Relaxed surfaces of Mo2FeB2 (P4/mbm)

Miller indices refer to the conventional cell with roughly a = 5.8 Å, c = 3.2 Å. A slab's termination, or an adsorbate's site, needn't be the most stable one. Unless it was free, the lattice is the bulk crystal's, which may come from another functional.

A (201) slab (16 B, 8 Fe and 16 Mo atoms), relaxed in r2SCAN:
40
Lattice="5.7975 0 0 0 8.532 0 0 0 21.9051" pbc="T T F"
B 0.695 1.932 7.36
B 2.204 6.198 7.361
Mo 1.834 3.935 7.601
Mo 1.064 8.201 7.601
Fe 2.882 1.554 7.806
Fe 0.017 5.82 7.806
B 5.081 1.088 7.901
B 3.615 5.354 7.901
Mo 4.803 3.353 8.099
Mo 3.893 7.619 8.099
B 0.661 4.214 9.445
B 2.237 8.48 9.445
Mo 1.029 1.91 9.616
Mo 1.87 6.177 9.616
Fe 2.899 3.777 9.879
Fe 0 8.043 9.879
Mo 3.938 1.359 10.174
Mo 4.758 5.625 10.175
B 5.152 3.341 10.342
B 3.544 7.607 10.342
B 2.253 2.231 11.563
B 0.645 6.497 11.563
Mo 1.04 4.213 11.731
Mo 1.859 8.479 11.73
Fe 0 1.796 12.026
Fe 2.898 6.062 12.026
Mo 3.928 3.662 12.289
Mo 4.768 7.928 12.289
B 3.56 1.359 12.46
B 5.136 5.625 12.46
Mo 1.904 2.219 13.806
Mo 0.995 6.485 13.806
B 0.716 0.219 14.004
B 2.182 4.485 14.005
Fe 5.781 4.018 14.099
Fe 2.915 8.284 14.099
Mo 4.733 1.637 14.304
Mo 3.963 5.903 14.304
B 3.593 3.641 14.545
B 5.103 7.907 14.545

A (201) slab with C added as an adsorbate (32 B, 1 C, 16 Fe and 32 Mo atoms, net moment 0.8 μB), relaxed in r2SCAN with the first 40 atoms held:
81
Lattice="5.7975 8.532 0 -5.7975 8.532 0 0 0 21.9051" pbc="T T F"
B 0.695 1.932 6.11
B -3.594 6.198 6.111
B 2.204 6.198 6.111
B 0.695 10.464 6.11
Mo 1.834 3.935 6.351
Mo -4.733 8.201 6.351
Mo 1.064 8.201 6.351
Mo 1.834 12.467 6.351
Fe 0.017 5.82 6.556
Fe -2.916 10.086 6.556
Fe 2.882 10.086 6.556
Fe 0.017 14.352 6.556
B -0.717 1.088 6.651
B -2.182 5.354 6.651
B 3.615 5.354 6.651
B -0.717 9.62 6.651
Mo -0.995 3.353 6.849
Mo -1.904 7.619 6.849
Mo 3.893 7.619 6.849
Mo -0.995 11.885 6.849
B 0.661 4.214 8.195
B -3.56 8.48 8.195
B 2.237 8.48 8.195
B 0.661 12.746 8.195
Mo 1.029 1.91 8.366
Mo -3.928 6.177 8.366
Mo 1.87 6.177 8.366
Mo 1.029 10.443 8.366
Fe 0 8.043 8.629
Fe -2.899 12.309 8.629
Fe 2.899 12.309 8.629
Fe 0 16.575 8.629
Mo -1.04 5.625 8.925
Mo -1.859 9.891 8.924
Mo 3.938 9.891 8.924
Mo -1.04 14.157 8.925
B -0.646 3.341 9.092
B -2.253 7.607 9.092
B 3.544 7.607 9.092
B -0.646 11.873 9.092
B 0.638 6.505 10.308
B -3.535 10.76 10.302
B 2.258 10.758 10.31
B 0.645 15.028 10.305
Mo 1.044 4.212 10.474
Mo -3.924 8.479 10.5
Mo 1.864 8.471 10.481
Mo 1.04 12.741 10.476
Fe 0.013 10.319 10.738
Fe -0.009 1.785 10.76
Fe -2.897 6.046 10.758
Fe 2.898 6.051 10.786
Mo -1.865 3.659 11.031
Mo -1.044 7.931 11.049
Mo 4.771 7.924 11.033
Mo -1.876 12.182 11.064
B -0.664 5.629 11.203
B -2.232 9.898 11.228
B 3.56 9.885 11.203
B -0.656 14.151 11.213
Mo 0.985 6.486 12.544
Mo 1.916 10.744 12.548
Mo 1.012 15.027 12.538
Mo -3.918 10.757 12.608
B 2.19 4.534 12.657
B -5.116 8.75 12.694
B 2.19 13.02 12.733
Fe -0.031 4.025 12.834
Fe 2.926 8.266 12.84
B 0.76 8.737 12.786
Fe 0.003 12.564 12.828
Mo -1.087 1.641 13.049
Mo -1.833 5.914 13.043
Fe -2.877 8.324 12.967
Mo 3.989 5.9 13.069
Mo -1.016 10.173 13.086
B -2.2 3.651 13.288
B -0.662 7.897 13.294
B 5.101 7.905 13.287
B -2.258 12.185 13.431
C -2.614 10.734 14.086

A (201) slab with C added as an adsorbate (32 B, 1 C, 16 Fe and 32 Mo atoms, net moment 0.6 μB), relaxed in r2SCAN with the first 40 atoms held:
81
Lattice="5.7975 8.532 0 -5.7975 8.532 0 0 0 21.9051" pbc="T T F"
B 0.695 1.932 6.11
B -3.594 6.198 6.111
B 2.204 6.198 6.111
B 0.695 10.464 6.11
Mo 1.834 3.935 6.351
Mo -4.733 8.201 6.351
Mo 1.064 8.201 6.351
Mo 1.834 12.467 6.351
Fe 0.017 5.82 6.556
Fe -2.916 10.086 6.556
Fe 2.882 10.086 6.556
Fe 0.017 14.352 6.556
B -0.717 1.088 6.651
B -2.182 5.354 6.651
B 3.615 5.354 6.651
B -0.717 9.62 6.651
Mo -0.995 3.353 6.849
Mo -1.904 7.619 6.849
Mo 3.893 7.619 6.849
Mo -0.995 11.885 6.849
B 0.661 4.214 8.195
B -3.56 8.48 8.195
B 2.237 8.48 8.195
B 0.661 12.746 8.195
Mo 1.029 1.91 8.366
Mo -3.928 6.177 8.366
Mo 1.87 6.177 8.366
Mo 1.029 10.443 8.366
Fe 0 8.043 8.629
Fe -2.899 12.309 8.629
Fe 2.899 12.309 8.629
Fe 0 16.575 8.629
Mo -1.04 5.625 8.925
Mo -1.859 9.891 8.924
Mo 3.938 9.891 8.924
Mo -1.04 14.157 8.925
B -0.646 3.341 9.092
B -2.253 7.607 9.092
B 3.544 7.607 9.092
B -0.646 11.873 9.092
B 0.646 6.504 10.298
B -3.541 10.763 10.306
B 2.261 10.776 10.307
B 0.638 15.028 10.302
Mo -3.957 8.481 10.446
Mo 1.033 4.207 10.474
Mo 1.873 8.483 10.48
Mo 1.042 12.751 10.482
Fe 2.924 6.027 10.729
Fe -0.007 1.801 10.77
Fe -2.893 6.077 10.803
Fe 0 10.331 10.806
Mo -1.861 3.687 11.042
Mo 4.759 7.931 11.032
Mo -1.863 12.177 11.048
Mo -1.032 7.93 11.071
B -0.642 5.642 11.226
B -2.26 9.873 11.233
B 3.569 9.907 11.201
B -0.672 14.15 11.196
Mo 1.103 6.458 12.51
Mo -3.936 10.758 12.533
Mo 1.947 10.795 12.547
Mo 0.939 15.033 12.537
B 0.809 8.801 12.602
B -5.198 8.782 12.681
B 2.221 13.084 12.697
B 2.196 4.456 12.788
Fe -3.144 8.342 12.848
Fe 2.943 8.303 12.844
Fe -0.005 4.056 12.866
Fe -0.014 12.521 12.85
Mo 3.951 5.891 13.047
Mo -1.098 1.678 13.063
Mo -1.774 6.033 13.114
Mo -1.125 10.044 13.111
B -2.185 3.715 13.304
B 5.04 7.915 13.301
B -2.187 12.133 13.295
B -0.285 7.845 13.469
C -1.691 8.068 13.891

A (201) slab with O added as an adsorbate (32 B, 16 Fe, 32 Mo and 1 O atoms, net moment 0.4 μB), relaxed in r2SCAN with the first 40 atoms held:
81
Lattice="5.7975 8.532 0 -5.7975 8.532 0 0 0 21.9051" pbc="T T F"
B 0.695 1.932 6.11
B -3.594 6.198 6.111
B 2.204 6.198 6.111
B 0.695 10.464 6.11
Mo 1.834 3.935 6.351
Mo -4.733 8.201 6.351
Mo 1.064 8.201 6.351
Mo 1.834 12.467 6.351
Fe 0.017 5.82 6.556
Fe -2.916 10.086 6.556
Fe 2.882 10.086 6.556
Fe 0.017 14.352 6.556
B -0.717 1.088 6.651
B -2.182 5.354 6.651
B 3.615 5.354 6.651
B -0.717 9.62 6.651
Mo -0.995 3.353 6.849
Mo -1.904 7.619 6.849
Mo 3.893 7.619 6.849
Mo -0.995 11.885 6.849
B 0.661 4.214 8.195
B -3.56 8.48 8.195
B 2.237 8.48 8.195
B 0.661 12.746 8.195
Mo 1.029 1.91 8.366
Mo -3.928 6.177 8.366
Mo 1.87 6.177 8.366
Mo 1.029 10.443 8.366
Fe 0 8.043 8.629
Fe -2.899 12.309 8.629
Fe 2.899 12.309 8.629
Fe 0 16.575 8.629
Mo -1.04 5.625 8.925
Mo -1.859 9.891 8.924
Mo 3.938 9.891 8.924
Mo -1.04 14.157 8.925
B -0.646 3.341 9.092
B -2.253 7.607 9.092
B 3.544 7.607 9.092
B -0.646 11.873 9.092
B 0.643 6.5 10.306
B -3.538 10.759 10.315
B 2.256 10.762 10.31
B 0.644 15.034 10.307
Mo 1.041 4.205 10.476
Mo -3.933 8.48 10.483
Mo 1.865 8.479 10.48
Mo 1.044 12.747 10.475
Fe 0.003 1.789 10.77
Fe -2.898 6.062 10.774
Fe 2.898 6.055 10.776
Fe 0.002 10.328 10.771
Mo -1.868 3.661 11.036
Mo -1.029 7.934 11.037
Mo 4.767 7.93 11.038
Mo -1.863 12.197 11.07
B -0.661 5.625 11.203
B -2.234 9.894 11.231
B 3.562 9.892 11.208
B -0.657 14.157 11.209
Mo 0.986 6.499 12.54
Mo -3.909 10.751 12.545
Mo 1.899 10.751 12.55
Mo 0.994 15.016 12.548
B 2.196 4.544 12.603
B 0.727 8.752 12.75
B 2.195 13.018 12.742
Fe -2.883 8.244 12.843
B -5.071 8.749 12.766
Fe 0.005 12.558 12.82
Fe -0.009 4.022 12.852
Fe 2.921 8.301 12.854
Mo -1.058 1.644 13.048
Mo -1.822 5.895 13.05
Mo 3.978 5.916 13.068
Mo -1.034 10.144 13.089
B -2.198 3.637 13.292
B -0.686 7.903 13.286
B 5.11 7.908 13.289
B -2.219 12.28 13.483
O -2.505 11.127 14.21

A (201) slab (32 B, 16 Fe and 32 Mo atoms), relaxed in r2SCAN with the first 40 atoms held:
80
Lattice="5.7975 8.532 0 -5.7975 8.532 0 0 0 21.9051" pbc="T T F"
B 0.695 1.932 6.11
B -3.594 6.198 6.111
B 2.204 6.198 6.111
B 0.695 10.464 6.11
Mo 1.834 3.935 6.351
Mo -4.733 8.201 6.351
Mo 1.064 8.201 6.351
Mo 1.834 12.467 6.351
Fe 0.017 5.82 6.556
Fe -2.916 10.086 6.556
Fe 2.882 10.086 6.556
Fe 0.017 14.352 6.556
B -0.717 1.088 6.651
B -2.182 5.354 6.651
B 3.615 5.354 6.651
B -0.717 9.62 6.651
Mo -0.995 3.353 6.849
Mo -1.904 7.619 6.849
Mo 3.893 7.619 6.849
Mo -0.995 11.885 6.849
B 0.661 4.214 8.195
B -3.56 8.48 8.195
B 2.237 8.48 8.195
B 0.661 12.746 8.195
Mo 1.029 1.91 8.366
Mo -3.928 6.177 8.366
Mo 1.87 6.177 8.366
Mo 1.029 10.443 8.366
Fe 0 8.043 8.629
Fe -2.899 12.309 8.629
Fe 2.899 12.309 8.629
Fe 0 16.575 8.629
Mo -1.04 5.625 8.925
Mo -1.859 9.891 8.924
Mo 3.938 9.891 8.924
Mo -1.04 14.157 8.925
B -0.646 3.341 9.092
B -2.253 7.607 9.092
B 3.544 7.607 9.092
B -0.646 11.873 9.092
B 0.645 6.495 10.312
B -3.543 10.762 10.312
B 2.253 10.761 10.313
B 0.645 15.028 10.312
Mo 1.04 4.211 10.479
Mo -3.939 8.478 10.48
Mo 1.859 8.477 10.48
Mo 1.04 12.744 10.479
Fe 0 1.794 10.775
Fe -2.899 6.06 10.775
Fe 2.898 6.059 10.775
Fe 0 10.326 10.775
Mo -1.871 3.661 11.039
Mo -1.028 7.926 11.039
Mo 4.769 7.927 11.039
Mo -1.87 12.192 11.039
B -0.661 5.622 11.209
B -2.237 9.889 11.21
B 3.559 9.889 11.21
B -0.661 14.155 11.209
Mo 0.995 6.482 12.553
Mo -3.894 10.748 12.553
Mo 1.901 10.749 12.554
Mo 0.995 15.015 12.553
Fe -0.017 4.016 12.848
B 2.183 4.482 12.75
Fe -2.882 8.283 12.848
Fe 2.916 8.283 12.849
B -5.081 8.748 12.753
B 0.716 8.748 12.754
Fe -0.019 12.549 12.846
B 2.182 13.014 12.751
Mo -1.065 1.636 13.052
Mo -1.833 5.901 13.052
Mo 3.964 5.901 13.051
Mo -1.066 10.168 13.052
B -2.205 3.637 13.293
B -0.695 7.903 13.294
B 5.103 7.904 13.294
B -2.204 12.17 13.292
